Relaxed surfaces of MnGaV6 (R-3m)

Miller indices refer to the conventional cell with roughly a = 4.2 Å, c = 20.5 Å. A slab's termination, or an adsorbate's site, needn't be the most stable one. Unless it was free, the lattice is the bulk crystal's, which may come from another functional.

A (11-26) slab (12 Ga, 12 Mn and 72 V atoms), relaxed in r2SCAN with the first 36 atoms held:
96
Lattice="7.2497 0 0 -2.4166 16.0715 0 0 0 25.1612" pbc="T T F"
V 0 4.341 10.735
V 2.417 12.377 10.735
V 6.041 0.516 10.853
V 1.208 8.552 10.853
V 3.625 1.067 11.189
V -1.208 9.103 11.189
V 4.833 5.193 11.255
V 0 13.229 11.255
V 2.417 5.744 11.591
V 4.833 13.78 11.591
V 1.208 1.919 11.709
V 3.625 9.955 11.709
Mn 6.041 2.585 12.115
Ga 0 6.603 12.115
Mn 1.208 10.621 12.115
Ga 2.417 14.639 12.115
V 3.625 3.251 12.522
V -1.208 11.287 12.522
V 4.833 7.462 12.639
V 0 15.498 12.639
V 1.208 4.103 13.042
V 2.417 8.013 12.976
V 3.625 12.139 13.042
V 4.833 16.049 12.976
V 6.041 4.654 13.378
V 1.208 12.69 13.378
V 4.833 0.829 13.496
V 0 8.865 13.496
Mn 2.417 1.495 13.902
Ga 3.625 5.513 13.902
Mn 4.833 9.531 13.902
Ga -1.208 13.549 13.902
V 0 2.161 14.308
V 2.417 10.197 14.308
V 1.208 6.372 14.426
V 3.625 14.408 14.426
V 6.408 2.649 7.234
V 1.575 10.685 7.234
V 3.778 3.283 7.647
V 5.054 7.214 7.602
V -1.055 11.318 7.647
V 0.22 15.25 7.602
V 2.549 7.986 7.972
V -2.284 16.022 7.972
V 1.394 4.056 8.203
V 3.811 12.092 8.203
Ga 4.879 0.764 8.427
Ga 0.046 8.8 8.427
Mn 6.092 4.698 8.547
Mn 1.259 12.734 8.547
V 2.386 1.523 8.901
V 4.802 9.558 8.901
V 3.578 5.471 8.977
V -1.255 13.506 8.977
V 0.005 2.132 9.427
V 1.244 6.301 9.436
V 2.422 10.168 9.427
V 3.661 14.337 9.436
V 6.038 6.928 9.781
V 1.205 14.963 9.781
V 4.779 2.966 9.927
V -0.054 11.002 9.927
Mn 2.422 3.666 10.302
Mn 4.838 11.701 10.302
Ga 3.619 7.71 10.356
Ga -1.215 15.746 10.356
V 6.028 6.926 14.814
V 1.194 14.962 14.814
V 4.857 3.008 14.852
V 0.024 11.044 14.852
V 2.393 3.597 15.16
V 4.81 11.633 15.16
V 3.607 7.781 15.251
V -1.226 15.817 15.251
Mn 6.05 0.422 15.693
Ga 0.002 4.397 15.74
Mn 1.217 8.457 15.693
Ga 2.419 12.433 15.74
V 3.641 1.126 16.101
V -1.192 9.161 16.101
V 4.83 5.191 16.322
V -0.003 13.227 16.322
V 1.232 1.962 16.63
V 2.353 5.859 16.605
V 3.648 9.998 16.63
V 4.77 13.895 16.605
V 5.9 2.462 17.032
V -0.024 6.783 16.983
V 1.067 10.498 17.032
V 2.393 14.819 16.983
Ga 3.455 3.398 17.452
Mn 4.73 7.432 17.475
Ga -1.378 11.433 17.452
Mn -0.103 15.467 17.475
V 7.084 0.054 17.83
V 2.251 8.09 17.83
